Relaxed surfaces of Al5Sb3Te3 (Cm)

Miller indices refer to the conventional cell with roughly a = 7.4 Å, b = 12.9 Å, c = 7.4 Å, beta = 109.5°. A slab's termination, or an adsorbate's site, needn't be the most stable one. Unless it was free, the lattice is the bulk crystal's, which may come from another functional.

A (010) slab (10 Al, 6 Sb and 6 Te atoms), relaxed in r2SCAN+rVV10:
22
Lattice="7.4084 0 0 -2.482 6.9972 0 0 0 24.9611" pbc="T T F"
Te 2.253 1.001 6.578
Sb 5.133 4.336 6.86
Al 2.856 3.244 7.629
Al -2.255 6.858 7.716
Al 6.185 3.438 9.156
Sb 5.798 0.837 9.281
Te 1.24 4.535 9.259
Te 2.404 0.872 11.264
Al 7.229 0.131 11.373
Al 2.437 3.529 11.425
Sb 4.947 4.441 11.36
Al 6.141 3.529 13.536
Al 3.524 0.131 13.588
Sb 1.243 4.441 13.601
Te 6.108 0.872 13.697
Sb 2.094 0.837 15.68
Te 4.945 4.535 15.702
Al 2.481 3.438 15.805
Al 1.45 6.858 17.245
Al -0.848 3.244 17.332
Sb 1.429 4.336 18.101
Te 5.958 1.001 18.383

A (010) slab (20 Al, 12 Sb and 12 Te atoms), relaxed in r2SCAN+rVV10:
44
Lattice="7.4243 0 0 -2.471 13.9643 0 0 0 27.1178" pbc="T T F"
Te 4.965 0.815 7.017
Sb 2.399 4.778 7.012
Al 4.319 3.228 7.531
Sb 1.209 11.283 8.996
Te 1.288 0.841 9.121
Al 1.509 3.543 9.085
Te 3.592 7.801 9.127
Al 3.843 0.006 9.199
Sb 6.275 4.22 9.167
Al 5.907 6.717 9.738
Al 3.435 10.351 9.95
Al 0.152 10.581 11.316
Sb 5.045 0.851 11.414
Al 4.979 3.508 11.42
Sb 0.062 7.889 11.446
Al 0.208 0.199 11.451
Al 2.563 6.888 11.509
Te 2.432 4.26 11.551
Te 5.084 11.459 11.606
Al 3.69 0.04 13.559
Sb 1.365 1.223 13.559
Te 6.349 4.34 13.559
Al 6.06 6.984 13.559
Sb 3.696 8.121 13.559
Te 1.412 11.325 13.559
Te 5.084 11.459 15.512
Te 2.432 4.26 15.567
Al 2.563 6.888 15.609
Al 0.208 0.199 15.667
Sb 5.045 0.851 15.703
Al 4.979 3.508 15.698
Sb 0.062 7.889 15.672
Al 0.152 10.581 15.802
Al 3.435 10.351 17.168
Al 5.907 6.717 17.379
Al 3.843 0.006 17.919
Te 1.288 0.841 17.997
Al 1.509 3.543 18.033
Sb 6.275 4.22 17.95
Te 3.592 7.801 17.991
Sb 1.209 11.283 18.122
Al 4.319 3.228 19.587
Te 4.965 0.815 20.1
Sb 2.399 4.778 20.106

A (101) slab (25 Al, 15 Sb and 15 Te atoms), relaxed in r2SCAN+rVV10 with the first 11 atoms held:
55
Lattice="12.1153 0 0 0 12.8378 0 0 0 23.1821" pbc="T T F"
Sb 4.712 0 11.419
Al 9.045 2.131 11.634
Te 4.456 4.39 11.639
Al 8.95 6.419 11.591
Te 4.456 8.448 11.639
Al 9.045 10.707 11.634
Al 3.122 2.063 11.702
Sb 10.581 4.288 11.706
Sb 10.581 8.55 11.706
Al 3.122 10.775 11.702
Te 10.63 0 11.763
Te 4.266 0 6.709
Sb 10.762 0 7.079
Sb 4.745 4.235 7.165
Te 10.652 4.311 7.214
Te 10.652 8.526 7.214
Sb 4.745 8.603 7.165
Al 3.363 2.115 7.836
Al 3.363 10.723 7.836
Al 9.564 2.148 7.949
Al 3.48 6.419 7.918
Al 9.564 10.689 7.949
Sb 7.76 6.419 9.251
Al 12.008 0 9.444
Al 11.978 4.3 9.433
Al 11.978 8.537 9.433
Te 7.449 2 9.485
Al 6.109 4.389 9.493
Al 6.109 8.448 9.493
Te 7.449 10.837 9.485
Sb 1.448 2.161 9.621
Te 1.473 6.419 9.594
Sb 1.448 10.677 9.621
Sb 1.57 6.419 13.479
Al 6.051 0 13.682
Te 1.37 2.003 13.779
Al 6.022 4.307 13.822
Al 6.022 8.531 13.822
Te 1.37 10.834 13.779
Sb 7.605 2.147 13.858
Al 12.097 4.372 13.944
Te 7.636 6.419 13.939
Al 12.097 8.466 13.944
Sb 7.605 10.691 13.858
Al 3.416 2.292 15.296
Al 3.416 10.546 15.296
Al 3.31 6.419 15.363
Al 9.653 1.99 15.614
Al 9.653 10.848 15.614
Te 4.578 0 16.001
Te 10.658 4.314 16.063
Te 10.658 8.524 16.063
Sb 4.744 4.323 16.196
Sb 4.744 8.515 16.196
Sb 10.767 0 16.688

A (110) slab (10 Al, 6 Sb and 6 Te atoms), relaxed in r2SCAN+rVV10 with the first 9 atoms held:
22
Lattice="7.4111 0 0 -1.2405 7.3199 0 0 0 25.6087" pbc="T T F"
Al 2.423 6.574 10.944
Te 5.001 5.942 11.335
Al 4.935 3.386 12.026
Te -0.021 2.413 12.335
Te 1.105 6.537 13.274
Al 1.215 4.012 14.062
Sb 3.69 3.115 14.367
Al 3.798 0.533 15.106
Sb 5.075 7.127 15.083
Te 4.797 4.649 7.18
Sb 0.157 1.229 7.941
Al 5.35 2.477 8.37
Al 6.182 6.057 8.888
Sb 1.315 5.278 8.964
Al 1.147 2.81 9.844
Sb 3.638 1.848 10.308
Al 4.805 4.727 16.205
Sb -0.074 3.803 16.442
Al 0.165 1.197 16.811
Te 2.61 0.578 17.598
Al 1.696 5.305 17.601
Te 3.831 4.511 18.645

A (13-3) slab (25 Al, 15 Sb and 15 Te atoms), relaxed in r2SCAN+rVV10 with the first 11 atoms held:
55
Lattice="12.8316 0 0 -4.2634 12.1044 0 0 0 23.1061" pbc="T T F"
Al -0.721 11.092 11.425
Al 2.198 3.131 11.501
Sb 10.027 3.499 11.537
Sb 8.615 7.546 11.545
Te 7.226 11.593 11.478
Al 7.835 5.014 11.588
Sb 2.622 5.716 11.551
Al 6.423 9.062 11.597
Te 1.389 9.45 11.567
Al 9.248 0.932 11.681
Te 4.342 1.537 11.678
Te 6.825 11.471 6.395
Sb 10.145 3.639 6.85
Sb 4.515 1.557 7.049
Sb 3.1 5.603 7.025
Te 8.59 7.55 7.126
Te 1.493 9.543 7.261
Al 9.757 1.242 7.563
Al 6.808 9.284 7.641
Al 2.567 3.165 7.837
Al 1.134 7.004 7.994
Al -0.43 11.291 7.961
Al 11.227 3.945 9.134
Te 6.564 4.541 9.288
Al 9.933 8.133 9.264
Sb 7.926 0.53 9.401
Al 5.7 2.029 9.398
Te 0.653 2.399 9.419
Sb 5.014 8.512 9.428
Sb -2.45 10.741 9.418
Al 4.257 5.902 9.485
Al 2.909 10.113 9.496
Te -0.8 6.504 9.59
Te -0.664 6.59 13.51
Sb 0.743 2.441 13.635
Al 4.224 6.069 13.635
Sb -2.143 10.497 13.645
Sb 7.527 0.639 13.695
Al -1.358 4.059 13.691
Te 6.376 4.409 13.722
Al 2.925 10.109 13.744
Al 8.502 12.009 13.804
Te 5.127 8.595 13.867
Al 9.826 7.943 13.953
Al 9.628 1.049 15.118
Al 8.231 5.511 15.265
Al 1.174 7.147 15.282
Al 2.576 3.121 15.383
Al -0.316 11.183 15.388
Te 10.037 3.583 15.885
Te 7.197 11.638 16
Sb 3.146 5.59 16.077
Sb 1.667 9.601 16.072
Sb 8.636 7.768 16.235
Te 4.154 1.409 16.442

A (111) slab (15 Al, 9 Sb and 9 Te atoms), relaxed in r2SCAN+rVV10 with the first 14 atoms held:
33
Lattice="7.4111 0 0 2.4676 11.0608 0 0 0 27.9637" pbc="T T F"
Al 4.935 2.256 11.909
Al 2.558 7.681 11.995
Sb 5.075 7.065 12.378
Te 7.39 1.618 12.705
Al 1.215 3.906 13.256
Al 6.131 9.278 13.299
Sb 3.69 3.329 14.006
Te 8.709 8.969 13.975
Al 4.903 5.659 14.571
Te 4.813 10.54 15.258
Sb 7.381 4.979 15.354
Al 8.644 7.226 15.968
Al 3.798 1.59 16.054
Sb 6.316 0.973 16.438
Te 4.864 0.512 7.187
Sb 1.325 2.007 8.197
Al 6.16 2.285 8.443
Al 7.787 10.322 9.413
Sb 2.638 9.125 9.717
Al 2.336 3.808 9.753
Te 4.959 4.113 9.928
Al 1.085 0.491 10.465
Te 8.444 5.561 11.151
Sb 6.096 11.058 11.277
Te 3.712 6.589 16.714
Al 7.667 2.997 17.054
Al 5.072 8.85 17.413
Te 2.626 2.826 18.142
Sb 7.467 8.058 18.162
Al 8.685 10.408 18.59
Al 2.862 0.481 19.521
Sb 3.653 9.603 19.546
Te 5.12 0.666 20.603

A (22-1) slab (20 Al, 12 Sb and 12 Te atoms), relaxed in r2SCAN+rVV10 with the first 16 atoms held:
44
Lattice="7.4111 0 0 1.2218 14.1536 0 0 0 26.783" pbc="T T F"
Sb 3.69 2.232 11.192
Al 1.215 3.171 11.306
Te 1.105 5.79 11.69
Te 6.15 9.076 12.229
Al 3.695 10.087 12.373
Al 1.183 13.429 12.778
Te 3.761 12.69 12.857
Sb 7.381 1.913 13.299
Al 4.903 2.933 13.484
Sb 5.075 5.537 13.577
Al 2.558 6.181 13.912
Sb 2.449 8.829 14.364
Al 7.386 9.768 14.478
Te 7.275 12.386 14.862
Te 3.687 1.519 15.401
Al 1.233 2.53 15.545
Sb 1.487 6.478 7.245
Sb 6.389 9.92 7.748
Al 2.034 4.044 8.109
Al 6.587 7.355 8.189
Te 3.706 13.347 8.394
Al 4.134 10.862 8.641
Te 7.332 2.608 8.96
Al 4.571 3.573 9.078
Al 2.502 6.939 9.668
Te 5.027 6.08 9.857
Sb 2.401 9.54 10.137
Al 7.3 10.549 10.231
Sb 7.509 13.154 10.398
Al 4.944 13.722 10.665
Te 1.311 5.134 16.043
Al 6.091 5.74 16.015
Sb 6.066 8.455 16.45
Sb 3.692 11.963 16.515
Al 3.558 9.371 16.752
Al 1.338 12.919 17.027
Sb 0.179 1.341 17.704
Al 4.614 2.389 17.766
Te 5.038 4.864 18.227
Al 7.647 9.545 18.213
Al 4.826 13.055 18.502
Te 2.38 8.392 18.875
Te 7.246 11.992 19.16
Sb 2.685 1.249 19.403

A (13-1) slab (15 Al, 9 Sb and 9 Te atoms), relaxed in r2SCAN+rVV10 with the first 16 atoms held:
33
Lattice="8.5575 0 0 2.16 11.125 0 0 0 24.6401" pbc="T T F"
Al 2.211 8.692 10.51
Al 6.476 1.364 10.635
Al 6.421 8.621 10.643
Al 2.129 1.215 10.658
Al 8.511 4.84 10.705
Sb 6.196 3.853 11.402
Te 2.262 3.738 11.484
Te 4.283 7.288 11.46
Sb 8.629 7.402 11.504
Sb 6.497 11.12 11.518
Te 8.548 -0.001 11.641
Al 6.476 3.744 14.005
Al 2.129 3.673 14.138
Al 4.343 7.541 14.13
Al 8.554 7.392 14.153
Al 6.378 11.017 14.2
Te 4.065 4.36 7.367
Al 2.191 5.966 7.931
Sb 1.713 8.539 7.894
Sb 2.553 0.916 7.983
Al 8.728 1.948 7.987
Sb 8.486 4.59 7.981
Al 4.12 9.463 8.007
Te 6.39 0.997 8.05
Te 6.296 7.952 8.083
Al 5.98 5.294 8.82
Te 8.499 2.508 14.929
Sb 4.341 2.461 15.1
Sb 2.205 6.193 15.114
Te 6.415 6.206 15.268
Te 8.554 9.814 15.316
Sb 4.145 9.969 15.284
Al 6.286 8.806 15.98
